Relaxed structures from a DFT study of interstitial F in amorphous InGaZnO4 (cooled at 3 K/ps)

They can include metastable forms and reference structures, such as a clean host or a free molecule. Learned potentials proposed many of the starting structures, and made any amorphous part.

A periodic cell (FGa24In24O96Zn24, charge -1), relaxed in r2SCAN:
169
Lattice="12.7568 0 0 0 12.7568 0 0 0 12.7568" pbc="T T T"
F 2.672 0.015 0.001
O 12.396 8.256 0.143
O 2.555 8.371 0.081
O 9.723 1.115 0.212
O 4.779 10.433 0.245
O 4.976 3.977 0.36
Ga 8.597 9.017 0.427
O 9.87 10.478 0.419
O 1.66 5.368 0.606
O 9.544 7.434 0.648
O 5.287 7.474 0.606
O 5.286 0.825 0.705
Zn 12.505 4.762 0.89
Ga 4.123 8.816 0.937
Zn 5.273 5.688 1.212
In 11.899 10.114 1.163
In 6.26 11.724 1.231
Ga 8.45 4.38 1.314
O 2.536 2.349 1.447
Zn 5.837 2.578 1.419
O 11.858 3.073 1.367
In 1.188 7.381 1.408
Zn 0.367 0.554 1.822
O 7.132 5.556 1.792
O 7.684 9.719 1.896
Zn 9.008 1.276 1.977
O 7.697 2.767 1.964
Zn 2.546 4.255 1.982
O 12.221 6.201 2.183
O 11.521 11.973 2.271
O 1.944 12.269 2.398
O 7.907 12.47 2.387
In 3.575 0.839 2.599
O 9.734 4.785 2.579
O 0.565 9.238 2.576
In 9.369 10.971 2.628
In 10.259 6.884 2.675
O 3.737 9.064 2.796
O 10.629 9.197 2.778
O 4.166 5.274 2.86
O 5.035 12.064 2.976
O 4.983 2.354 3.168
O 2.066 6.859 3.245
In 11.181 3.242 3.282
In 1.935 10.533 3.421
O 12.659 1.372 3.603
O 1.415 3.887 3.593
Ga 7.091 6.095 3.552
Ga 3.887 7.176 3.616
O 5.782 7.406 3.712
Zn 7.274 8.818 3.688
O 9.641 1.925 3.777
O 8.499 7.271 3.76
Zn 7.806 2.851 3.977
Ga 4.795 3.939 4.005
Ga 12.017 9.226 4.039
Zn 4.77 10.341 3.951
Zn 6.702 12.463 4.019
Ga 11.751 12.446 4.148
In 0.541 5.713 4.22
O 6.618 4.427 4.398
Ga 1.311 2.308 4.532
O 12 7.359 4.516
O 6.612 10.5 4.472
O 9.92 11.743 4.505
O 0.092 10.933 4.602
O 2.757 1.129 4.671
O 11.697 4.437 4.868
O 7.351 1.214 5.005
O 3.171 10.639 5.104
O 3.683 3.958 5.465
O 3.662 7.175 5.478
In 9.374 0.811 5.692
O 11.088 9.374 5.707
O 11.451 0.513 5.859
Zn 10.361 4.711 6.168
Ga 3.116 5.569 6.215
Ga 11.223 7.597 6.161
O 8.215 9.172 6.226
Zn 9.611 10.567 6.234
In 3.022 12.493 6.243
O 0.85 2.503 6.327
O 8.768 3.466 6.27
O 9.766 6.535 6.3
Zn 6.977 4.411 6.427
O 1.29 5.672 6.442
O 6.973 6.301 6.495
O 5.24 12.263 6.514
Zn 6.304 1.153 6.597
O 1.11 8.868 6.646
In 6.622 10.495 6.64
Zn 5.334 7.182 6.788
In 3.149 9.136 6.787
In 12.623 10.495 6.836
O 8.235 12.004 6.785
Ga 8.293 7.472 6.874
O 5.2 9.051 6.859
Ga 12.739 1.026 7.043
Zn 3.889 2.81 7.054
O 1.058 12.249 7.115
O 5.902 2.979 7.205
Zn 0.696 4.038 7.535
O 4.409 5.612 7.541
O 10.827 11.027 7.789
O 11.781 7.5 7.873
O 3.456 1.095 7.967
O 9.782 1.328 7.973
Ga 9.313 3.13 8.028
O 3.247 11.013 8.033
O 10.826 4.147 8.112
In 0.986 7.138 8.214
O 2.617 3.682 8.361
O 2.945 7.755 8.397
O 6.551 0.909 8.665
O 8.511 7.781 8.693
In 4.886 12.274 8.668
O 12.617 1.623 8.761
In 8.31 12.437 8.825
O 6.691 10.847 8.971
Ga 6.441 2.716 9.088
Ga 3.825 4.931 9.101
Zn 10.354 7.475 9.088
O 0.35 5.072 9.18
O 0.221 10.28 9.214
Ga 1.838 11.184 9.191
O 8.05 3.627 9.254
In 2.084 1.951 9.531
Ga 10.928 1.284 9.598
Ga 11.081 10.594 9.558
O 5.097 3.786 9.733
Zn 8.179 9.307 9.687
Ga 11.446 4.54 9.93
O 9.249 10.879 10.027
O 1.627 12.702 10.219
O 10.107 5.926 10.273
O 9.078 0.86 10.39
O 1.146 7.356 10.426
In 3.251 7.965 10.486
O 11.084 8.829 10.467
O 11.402 12.371 10.54
O 3.408 5.784 10.647
O 5.182 8.6 10.576
O 2.477 10.053 10.619
O 10.978 2.839 10.653
Zn 8.424 5.071 10.69
O 4.785 12.162 10.762
In 6.057 10.397 11.1
O 3.553 1.922 11.192
O 6.488 2.285 11.215
O 1.319 3.126 11.192
In 1.415 5.252 11.191
O 6.672 5.593 11.213
In 0.508 9.171 11.157
Ga 5.656 4.082 11.463
Ga 0.274 12.476 11.463
Zn 8.506 2.241 11.644
O 7.66 8.851 11.601
Ga 5.087 1.054 11.656
Zn 6.25 7.376 11.655
O 12.087 5.292 11.773
In 10.957 7.069 11.92
Zn 3.29 11.214 11.892
In 9.356 12.079 11.872
O 7.286 11.725 12.164
O 8.821 4.006 12.331
O 0.273 10.891 12.348
Ga 2.135 2.01 12.463
Zn 11.336 2.272 12.498
O 0.304 1.089 12.677

A periodic cell (FGa24In24O96Zn24, charge -1), relaxed in HSE06:
169
Lattice="12.7568 0 0 0 12.7568 0 0 0 12.7568" pbc="T T T"
O 12.405 8.256 0.142
O 2.558 8.369 0.103
O 9.714 1.105 0.204
O 5.001 3.977 0.337
O 4.797 10.429 0.258
Ga 8.607 9.03 0.415
O 9.88 10.484 0.412
O 1.643 5.373 0.612
O 9.558 7.448 0.618
O 5.281 7.469 0.608
O 5.307 0.83 0.679
Zn 12.483 4.784 0.896
Ga 4.127 8.814 0.945
Zn 5.265 5.682 1.212
In 11.904 10.102 1.161
In 6.256 11.751 1.218
Ga 8.435 4.365 1.302
O 2.554 2.343 1.447
Zn 5.821 2.577 1.421
O 11.841 3.091 1.371
In 1.19 7.384 1.413
Zn 0.379 0.532 1.829
O 7.127 5.545 1.781
O 7.722 9.706 1.903
Zn 8.989 1.271 1.972
O 7.688 2.763 1.973
Zn 2.527 4.255 1.989
O 12.206 6.225 2.193
O 11.527 11.952 2.272
O 1.966 12.268 2.419
O 7.915 12.447 2.376
O 9.731 4.79 2.539
In 3.567 0.851 2.642
In 10.236 6.884 2.631
O 0.573 9.246 2.574
In 9.386 10.96 2.615
O 3.741 9.062 2.802
O 10.64 9.185 2.769
O 4.164 5.272 2.859
O 5.045 12.086 2.964
O 4.972 2.365 3.174
O 2.067 6.845 3.238
In 11.157 3.252 3.273
In 1.922 10.539 3.434
Ga 7.089 6.088 3.531
O 12.656 1.361 3.601
O 1.409 3.889 3.605
Ga 3.885 7.18 3.62
O 8.5 7.253 3.739
O 5.782 7.392 3.701
Zn 7.261 8.806 3.666
O 9.642 1.924 3.774
Zn 4.754 10.369 3.944
Zn 7.804 2.843 3.987
Ga 4.795 3.951 4.008
Ga 12.02 9.216 4.033
Zn 6.726 12.44 4.01
Ga 11.747 12.44 4.145
In 0.533 5.713 4.212
O 6.619 4.434 4.398
Ga 1.289 2.307 4.535
O 12.059 7.376 4.548
O 6.596 10.488 4.476
O 9.915 11.736 4.49
O 0.085 10.927 4.595
O 2.747 1.141 4.69
O 11.677 4.453 4.838
O 7.364 1.196 5.012
O 3.16 10.656 5.106
O 3.697 3.975 5.472
O 3.667 7.18 5.478
In 9.374 0.783 5.68
O 11.097 9.375 5.702
O 11.438 0.511 5.851
Zn 10.359 4.726 6.169
Ga 3.116 5.58 6.213
Ga 11.241 7.606 6.163
O 8.204 9.173 6.236
Zn 9.614 10.551 6.24
O 0.817 2.512 6.319
O 8.765 3.487 6.271
O 9.776 6.558 6.294
In 3.012 12.5 6.255
Zn 6.979 4.422 6.431
O 1.297 5.677 6.452
O 5.237 12.253 6.527
Zn 6.31 1.141 6.601
O 6.966 6.311 6.555
In 6.618 10.49 6.636
O 1.123 8.899 6.676
Zn 5.321 7.188 6.828
In 3.151 9.158 6.801
In 12.631 10.507 6.825
O 8.239 11.995 6.794
Ga 8.3 7.476 6.882
O 5.191 9.063 6.883
Ga 12.725 1.03 7.034
Zn 3.89 2.816 7.059
O 1.046 12.262 7.074
O 5.902 2.972 7.202
Zn 0.711 4.046 7.541
O 4.375 5.621 7.563
O 10.848 11.009 7.785
O 11.803 7.478 7.867
O 3.457 1.089 7.967
O 9.779 1.329 7.971
Ga 9.313 3.125 8.016
O 3.234 11.028 8.046
O 10.818 4.146 8.113
In 0.999 7.146 8.219
O 2.614 3.659 8.376
O 2.941 7.781 8.404
O 6.548 0.903 8.663
O 8.545 7.801 8.688
In 4.886 12.271 8.666
O 12.613 1.613 8.754
In 8.303 12.433 8.826
O 6.695 10.847 8.984
Ga 6.438 2.712 9.079
Ga 3.813 4.913 9.114
Zn 10.378 7.469 9.086
O 8.048 3.615 9.241
O 0.35 5.069 9.195
O 0.226 10.291 9.235
Ga 1.847 11.171 9.222
In 2.081 1.94 9.54
Ga 10.928 1.284 9.593
Ga 11.092 10.604 9.557
O 5.098 3.785 9.735
Zn 8.187 9.313 9.692
Ga 11.445 4.535 9.926
O 9.263 10.887 10.019
O 1.613 12.703 10.216
O 10.12 5.925 10.277
O 9.078 0.844 10.38
O 1.147 7.367 10.426
In 3.245 7.963 10.484
O 11.094 8.829 10.467
O 11.404 12.379 10.54
O 3.375 5.788 10.635
O 5.161 8.613 10.601
O 2.478 10.049 10.64
O 10.982 2.834 10.654
Zn 8.429 5.071 10.671
O 4.797 12.157 10.755
In 6.059 10.397 11.102
O 3.542 1.896 11.187
O 6.485 2.279 11.191
O 1.337 3.124 11.198
In 1.403 5.249 11.198
O 6.675 5.607 11.182
In 0.507 9.172 11.159
Ga 5.695 4.084 11.452
Ga 0.271 12.473 11.466
Ga 5.088 1.058 11.639
Zn 8.506 2.23 11.625
O 7.657 8.861 11.6
Zn 6.245 7.383 11.662
O 12.086 5.305 11.776
In 10.973 7.08 11.905
Zn 3.312 11.205 11.908
In 9.355 12.075 11.863
O 7.297 11.7 12.171
O 8.778 3.996 12.317
O 0.254 10.886 12.343
Ga 2.14 2.003 12.467
Zn 11.339 2.254 12.509
O 0.307 1.082 12.684
F 2.659 12.755 12.755
